Relaxed structures from a DFT study of HN(CH3)2 adsorbed on Si/Ti-terminated Ti5Si3(0001)

They can include metastable forms and reference structures, such as a clean host or a free molecule. Learned potentials proposed many of the starting structures, and made any amorphous part.

A slab (C2H7NSi36Ti54, net moment 1.5 μB), relaxed in rev-vdW-DF2 with the first 48 atoms held:
100
Lattice="12.894 0 0 -6.447 11.1665 0 0 0 25" pbc="T T F"
Si 6.447 0.807 6
Si 2.525 1.458 6
Si 10.369 1.458 6
Ti 0 1.858 6
Ti 4.838 2.793 6
Ti 8.056 2.793 6
Si 0 4.529 6
Si 3.922 5.18 6
Si 8.972 5.18 6
Ti 6.447 5.58 6
Ti -1.609 6.515 6
Ti 1.609 6.515 6
Si 6.447 8.251 6
Si -2.525 8.902 6
Si 2.525 8.902 6
Ti 0 9.303 6
Ti -4.838 10.237 6
Ti 4.838 10.237 6
Ti 4.298 0 7.276
Ti 8.596 0 7.276
Ti -2.149 3.722 7.276
Ti 2.149 3.722 7.276
Ti -4.298 7.444 7.276
Ti 4.298 7.444 7.276
Ti 1.609 0.929 8.552
Ti 11.285 0.929 8.552
Ti 6.447 1.864 8.552
Si 3.922 2.264 8.552
Si 8.972 2.264 8.552
Si 0 2.915 8.552
Ti 4.838 4.651 8.552
Ti 8.056 4.651 8.552
Ti 0 5.586 8.552
Si -2.525 5.987 8.552
Si 2.525 5.987 8.552
Si 6.447 6.637 8.552
Ti -1.609 8.373 8.552
Ti 1.609 8.373 8.552
Ti 6.447 9.308 8.552
Si -3.922 9.709 8.552
Si 3.922 9.709 8.552
Si 0 10.36 8.552
Ti 4.298 0 9.829
Ti 8.596 0 9.829
Ti -2.149 3.722 9.829
Ti 2.149 3.722 9.829
Ti -4.298 7.444 9.829
Ti 4.298 7.444 9.829
Si 6.447 0.772 11.087
Si 2.555 1.476 11.083
Si 10.338 1.476 11.086
Ti 0 1.835 11.064
Ti 4.865 2.805 11.082
Ti 8.028 2.805 11.081
Si 0 4.497 11.092
Si 3.893 5.191 11.085
Si 9 5.19 11.084
Ti 6.447 5.537 11.07
Ti -1.585 6.531 11.087
Ti 1.584 6.53 11.085
Si -2.562 8.922 11.1
Si 2.559 8.921 11.097
Ti -0.002 9.269 11.084
Ti -4.87 10.259 11.067
Ti 4.869 10.258 11.075
Si 6.448 8.215 11.165
Ti 4.308 0.009 12.535
Ti 8.587 0.003 12.536
Ti 2.154 3.719 12.538
Ti 10.739 3.723 12.538
Ti 4.287 7.423 12.534
Ti 8.608 7.413 12.537
Ti 1.583 0.907 13.428
Ti 11.305 0.911 13.437
Ti 6.446 1.847 13.466
Ti 4.809 4.641 13.46
Ti 8.086 4.642 13.463
Ti 0.002 5.564 13.469
Ti -1.616 8.37 13.469
Ti 1.618 8.372 13.466
Si 6.446 6.555 13.625
Si -3.937 9.712 13.611
Si 3.942 9.72 13.634
Si 3.947 2.272 13.681
Si 8.946 2.271 13.675
Si -0.001 2.876 13.66
Si -2.481 5.997 13.698
Si 2.485 5.997 13.692
Ti 6.443 9.23 13.707
Si 0 10.314 13.683
H 7.331 8.373 16.011
N 6.527 9.014 15.965
H 5.139 7.414 16.104
H -5.065 10.649 16.319
C 5.38 8.347 16.628
H 4.507 9.011 16.574
H 6.094 10.992 16.572
C 6.887 10.243 16.71
H 5.611 8.134 17.686
H 6.997 10.032 17.789

A slab (C2H7NSi36Ti54, net moment 1.7 μB), relaxed in rev-vdW-DF2 with the first 48 atoms held:
100
Lattice="12.894 0 0 -6.447 11.1665 0 0 0 25" pbc="T T F"
Si 6.447 0.807 6
Si 2.525 1.458 6
Si 10.369 1.458 6
Ti 0 1.858 6
Ti 4.838 2.793 6
Ti 8.056 2.793 6
Si 0 4.529 6
Si 3.922 5.18 6
Si 8.972 5.18 6
Ti 6.447 5.58 6
Ti -1.609 6.515 6
Ti 1.609 6.515 6
Si 6.447 8.251 6
Si -2.525 8.902 6
Si 2.525 8.902 6
Ti 0 9.303 6
Ti -4.838 10.237 6
Ti 4.838 10.237 6
Ti 4.298 0 7.276
Ti 8.596 0 7.276
Ti -2.149 3.722 7.276
Ti 2.149 3.722 7.276
Ti -4.298 7.444 7.276
Ti 4.298 7.444 7.276
Ti 1.609 0.929 8.552
Ti 11.285 0.929 8.552
Ti 6.447 1.864 8.552
Si 3.922 2.264 8.552
Si 8.972 2.264 8.552
Si 0 2.915 8.552
Ti 4.838 4.651 8.552
Ti 8.056 4.651 8.552
Ti 0 5.586 8.552
Si -2.525 5.987 8.552
Si 2.525 5.987 8.552
Si 6.447 6.637 8.552
Ti -1.609 8.373 8.552
Ti 1.609 8.373 8.552
Ti 6.447 9.308 8.552
Si -3.922 9.709 8.552
Si 3.922 9.709 8.552
Si 0 10.36 8.552
Ti 4.298 0 9.829
Ti 8.596 0 9.829
Ti -2.149 3.722 9.829
Ti 2.149 3.722 9.829
Ti -4.298 7.444 9.829
Ti 4.298 7.444 9.829
Si 6.445 0.765 11.099
Si 2.548 1.477 11.084
Si 10.339 1.475 11.087
Ti -0.004 1.828 11.081
Ti 4.864 2.807 11.088
Ti 8.026 2.809 11.083
Si 0 4.494 11.086
Si 3.894 5.196 11.092
Si 9.005 5.2 11.097
Ti 6.447 5.552 11.087
Ti -1.576 6.532 11.074
Ti 1.589 6.527 11.063
Si 6.442 8.221 11.084
Si 2.555 8.919 11.083
Ti 0.002 9.264 11.068
Ti -4.876 10.26 11.069
Ti 4.861 10.255 11.082
Si -2.558 8.921 11.165
Ti 4.278 0.027 12.537
Ti 8.607 0.004 12.534
Ti 2.146 3.717 12.538
Ti 10.745 3.713 12.535
Ti 8.57 7.445 12.535
Ti 4.299 7.45 12.538
Ti -0.006 5.613 13.436
Ti 1.577 8.361 13.428
Ti 11.27 0.936 13.466
Ti 1.617 0.959 13.464
Ti 6.442 1.859 13.469
Ti 4.818 4.664 13.47
Ti 8.06 4.659 13.466
Ti 6.424 9.289 13.46
Si -2.506 5.998 13.633
Si -3.992 9.749 13.622
Si -0.005 10.344 13.613
Si 3.954 2.298 13.698
Si 8.933 2.287 13.682
Si -0.007 2.889 13.676
Si 2.491 6.005 13.659
Si 6.436 6.596 13.695
Ti -1.679 8.408 13.706
Si 3.941 9.726 13.68
N -1.824 8.586 15.964
H -1.969 9.604 16.01
H -3.906 8.201 16.104
H 0.245 8.881 16.316
H -2.85 6.845 16.57
H -0.337 7.211 16.567
C -2.98 7.934 16.627
C -0.581 8.273 16.708
H -3.045 8.239 17.686
H -0.706 8.473 17.787

A slab (C2H7NSi36Ti54, net moment 1.4 μB), relaxed in rev-vdW-DF2 with the first 48 atoms held:
100
Lattice="12.894 0 0 -6.447 11.1665 0 0 0 25" pbc="T T F"
Si 6.447 0.807 6
Si 2.525 1.458 6
Si 10.369 1.458 6
Ti 0 1.858 6
Ti 4.838 2.793 6
Ti 8.056 2.793 6
Si 0 4.529 6
Si 3.922 5.18 6
Si 8.972 5.18 6
Ti 6.447 5.58 6
Ti -1.609 6.515 6
Ti 1.609 6.515 6
Si 6.447 8.251 6
Si -2.525 8.902 6
Si 2.525 8.902 6
Ti 0 9.303 6
Ti -4.838 10.237 6
Ti 4.838 10.237 6
Ti 4.298 0 7.276
Ti 8.596 0 7.276
Ti -2.149 3.722 7.276
Ti 2.149 3.722 7.276
Ti -4.298 7.444 7.276
Ti 4.298 7.444 7.276
Ti 1.609 0.929 8.552
Ti 11.285 0.929 8.552
Ti 6.447 1.864 8.552
Si 3.922 2.264 8.552
Si 8.972 2.264 8.552
Si 0 2.915 8.552
Ti 4.838 4.651 8.552
Ti 8.056 4.651 8.552
Ti 0 5.586 8.552
Si -2.525 5.987 8.552
Si 2.525 5.987 8.552
Si 6.447 6.637 8.552
Ti -1.609 8.373 8.552
Ti 1.609 8.373 8.552
Ti 6.447 9.308 8.552
Si -3.922 9.709 8.552
Si 3.922 9.709 8.552
Si 0 10.36 8.552
Ti 4.298 0 9.829
Ti 8.596 0 9.829
Ti -2.149 3.722 9.829
Ti 2.149 3.722 9.829
Ti -4.298 7.444 9.829
Ti 4.298 7.444 9.829
Si 6.452 0.777 11.084
Si 10.338 1.476 11.086
Ti -0.002 1.821 11.075
Ti 4.875 2.815 11.07
Ti 8.031 2.812 11.08
Si 0 4.49 11.097
Si 3.897 5.2 11.085
Si 9.002 5.197 11.087
Ti 6.45 5.551 11.082
Ti -1.581 6.533 11.084
Ti 1.584 6.529 11.086
Si 6.447 8.216 11.083
Si -2.561 8.925 11.1
Si 2.552 8.918 11.092
Ti -0.002 9.273 11.087
Ti 4.857 10.249 11.064
Ti -4.872 10.255 11.067
Si 2.557 1.475 11.165
Ti 4.332 0.006 12.537
Ti 8.593 0.004 12.538
Ti 2.162 3.742 12.535
Ti 10.738 3.728 12.536
Ti 4.304 7.442 12.538
Ti 8.593 7.431 12.535
Ti 11.31 0.921 13.437
Ti 6.454 9.342 13.428
Ti 6.47 1.843 13.463
Ti 4.833 4.681 13.46
Ti 8.071 4.661 13.466
Ti 0.006 5.579 13.466
Ti -1.61 8.381 13.469
Ti 1.629 8.383 13.47
Si 3.993 2.306 13.625
Si 0 2.892 13.634
Si -3.932 9.72 13.609
Ti 1.675 0.971 13.706
Si 8.953 2.284 13.675
Si -2.485 6.01 13.683
Si 2.496 6.016 13.692
Si 6.453 6.612 13.681
Si 3.956 9.729 13.66
Si 0.014 10.316 13.698
H 2.865 0.628 16.005
N 1.906 1.003 15.964
H 2.595 3.005 16.104
H -5.297 10.222 16.317
H -0.02 0.381 16.572
C 1.911 2.329 16.629
H 0.898 2.751 16.579
C 1.026 0.072 16.709
H 2.213 2.233 17.686
H 1.265 0.083 17.788

A slab (C2H7NSi36Ti54, net moment 1.6 μB), relaxed in rev-vdW-DF2 with the first 48 atoms held:
100
Lattice="12.894 0 0 -6.447 11.1665 0 0 0 25" pbc="T T F"
Si 6.447 0.807 6
Si 2.525 1.458 6
Si 10.369 1.458 6
Ti 0 1.858 6
Ti 4.838 2.793 6
Ti 8.056 2.793 6
Si 0 4.529 6
Si 3.922 5.18 6
Si 8.972 5.18 6
Ti 6.447 5.58 6
Ti -1.609 6.515 6
Ti 1.609 6.515 6
Si 6.447 8.251 6
Si -2.525 8.902 6
Si 2.525 8.902 6
Ti 0 9.303 6
Ti -4.838 10.237 6
Ti 4.838 10.237 6
Ti 4.298 0 7.276
Ti 8.596 0 7.276
Ti -2.149 3.722 7.276
Ti 2.149 3.722 7.276
Ti -4.298 7.444 7.276
Ti 4.298 7.444 7.276
Ti 1.609 0.929 8.552
Ti 11.285 0.929 8.552
Ti 6.447 1.864 8.552
Si 3.922 2.264 8.552
Si 8.972 2.264 8.552
Si 0 2.915 8.552
Ti 4.838 4.651 8.552
Ti 8.056 4.651 8.552
Ti 0 5.586 8.552
Si -2.525 5.987 8.552
Si 2.525 5.987 8.552
Si 6.447 6.637 8.552
Ti -1.609 8.373 8.552
Ti 1.609 8.373 8.552
Ti 6.447 9.308 8.552
Si -3.922 9.709 8.552
Si 3.922 9.709 8.552
Si 0 10.36 8.552
Ti 4.298 0 9.829
Ti 8.596 0 9.829
Ti -2.149 3.722 9.829
Ti 2.149 3.722 9.829
Ti -4.298 7.444 9.829
Ti 4.298 7.444 9.829
Si 6.448 0.765 11.099
Si 2.555 1.475 11.086
Si 10.346 1.477 11.084
Ti 0.004 1.829 11.081
Ti 4.867 2.81 11.084
Ti 8.03 2.805 11.088
Si -0.001 4.494 11.086
Si 3.885 5.203 11.1
Si 8.998 5.195 11.092
Ti 6.444 5.552 11.089
Ti -1.592 6.526 11.066
Ti 1.572 6.534 11.067
Si 6.453 8.222 11.083
Si -2.556 8.919 11.086
Ti -0.003 9.262 11.069
Ti -4.862 10.256 11.08
Ti 4.876 10.26 11.072
Si 2.557 8.92 11.168
Ti 4.289 0.007 12.535
Ti 8.616 0.025 12.535
Ti -2.148 3.719 12.538
Ti 2.148 3.709 12.534
Ti 8.592 7.446 12.538
Ti 4.332 7.451 12.535
Ti 0.004 5.619 13.434
Ti -1.58 8.36 13.434
Ti 1.623 0.937 13.464
Ti 11.277 0.962 13.462
Ti 6.452 1.853 13.465
Ti 4.831 4.661 13.466
Ti 8.079 4.664 13.47
Ti 6.473 9.286 13.462
Si 2.504 6.002 13.606
Si 3.997 9.752 13.635
Si 0.003 10.332 13.612
Si 3.963 2.288 13.685
Si 8.939 2.297 13.698
Si 0.006 2.891 13.677
Si -2.489 6.007 13.667
Si 6.459 6.592 13.701
Ti 1.702 8.426 13.729
Si -3.939 9.726 13.673
N 1.834 8.504 15.999
H 0.94 8.021 16.171
H 2.86 6.671 16.301
H 0.87 10.373 16.276
H 3.883 8.127 16.351
H 2.647 10.42 16.356
C 2.909 7.711 16.645
C 1.757 9.84 16.638
H 2.813 7.747 17.744
H 1.716 9.745 17.736

A slab (C2H7NSi36Ti54, net moment 1.5 μB), relaxed in rev-vdW-DF2 with the first 48 atoms held:
100
Lattice="12.894 0 0 -6.447 11.1665 0 0 0 25" pbc="T T F"
Si 6.447 0.807 6
Si 2.525 1.458 6
Si 10.369 1.458 6
Ti 0 1.858 6
Ti 4.838 2.793 6
Ti 8.056 2.793 6
Si 0 4.529 6
Si 3.922 5.18 6
Si 8.972 5.18 6
Ti 6.447 5.58 6
Ti -1.609 6.515 6
Ti 1.609 6.515 6
Si 6.447 8.251 6
Si -2.525 8.902 6
Si 2.525 8.902 6
Ti 0 9.303 6
Ti -4.838 10.237 6
Ti 4.838 10.237 6
Ti 4.298 0 7.276
Ti 8.596 0 7.276
Ti -2.149 3.722 7.276
Ti 2.149 3.722 7.276
Ti -4.298 7.444 7.276
Ti 4.298 7.444 7.276
Ti 1.609 0.929 8.552
Ti 11.285 0.929 8.552
Ti 6.447 1.864 8.552
Si 3.922 2.264 8.552
Si 8.972 2.264 8.552
Si 0 2.915 8.552
Ti 4.838 4.651 8.552
Ti 8.056 4.651 8.552
Ti 0 5.586 8.552
Si -2.525 5.987 8.552
Si 2.525 5.987 8.552
Si 6.447 6.637 8.552
Ti -1.609 8.373 8.552
Ti 1.609 8.373 8.552
Ti 6.447 9.308 8.552
Si -3.922 9.709 8.552
Si 3.922 9.709 8.552
Si 0 10.36 8.552
Ti 4.298 0 9.829
Ti 8.596 0 9.829
Ti -2.149 3.722 9.829
Ti 2.149 3.722 9.829
Ti -4.298 7.444 9.829
Ti 4.298 7.444 9.829
Si 6.447 0.777 11.092
Si 2.552 1.467 11.083
Si 10.34 1.468 11.084
Ti 0 1.813 11.072
Ti 4.861 2.809 11.089
Ti 8.032 2.809 11.088
Si 3.884 5.2 11.099
Si 9.009 5.2 11.099
Ti 6.447 5.546 11.084
Ti -1.575 6.538 11.068
Ti 1.575 6.537 11.068
Si 6.447 8.217 11.086
Si -2.556 8.921 11.086
Si 2.555 8.92 11.086
Ti 0 9.282 11.066
Ti -4.866 10.249 11.08
Ti 4.865 10.249 11.081
Si 0 4.491 11.168
Ti 4.295 0.002 12.538
Ti 8.599 0 12.538
Ti 2.161 3.69 12.534
Ti 10.733 3.692 12.535
Ti 8.585 7.449 12.535
Ti 4.308 7.45 12.535
Ti -1.583 8.354 13.434
Ti 1.582 8.353 13.434
Ti 1.641 0.918 13.461
Ti 11.252 0.918 13.463
Ti 6.447 1.838 13.47
Ti 4.826 4.652 13.465
Ti 8.068 4.652 13.465
Ti 6.447 9.292 13.464
Si 0 2.828 13.634
Si -2.499 5.998 13.609
Si 2.5 5.997 13.61
Si 3.967 2.277 13.701
Si 8.927 2.276 13.698
Ti 0 5.478 13.729
Si 6.447 6.591 13.685
Si -3.945 9.714 13.674
Si 3.946 9.715 13.676
Si 0 10.318 13.667
N 0.004 5.317 16
H 0.042 6.333 16.175
H -1.361 3.742 16.347
H 2.105 5.195 16.269
H -2.095 5.363 16.308
H 1.241 3.642 16.351
C 1.196 4.703 16.634
C -1.223 4.791 16.646
H -1.14 4.85 17.745
H 1.139 4.786 17.732
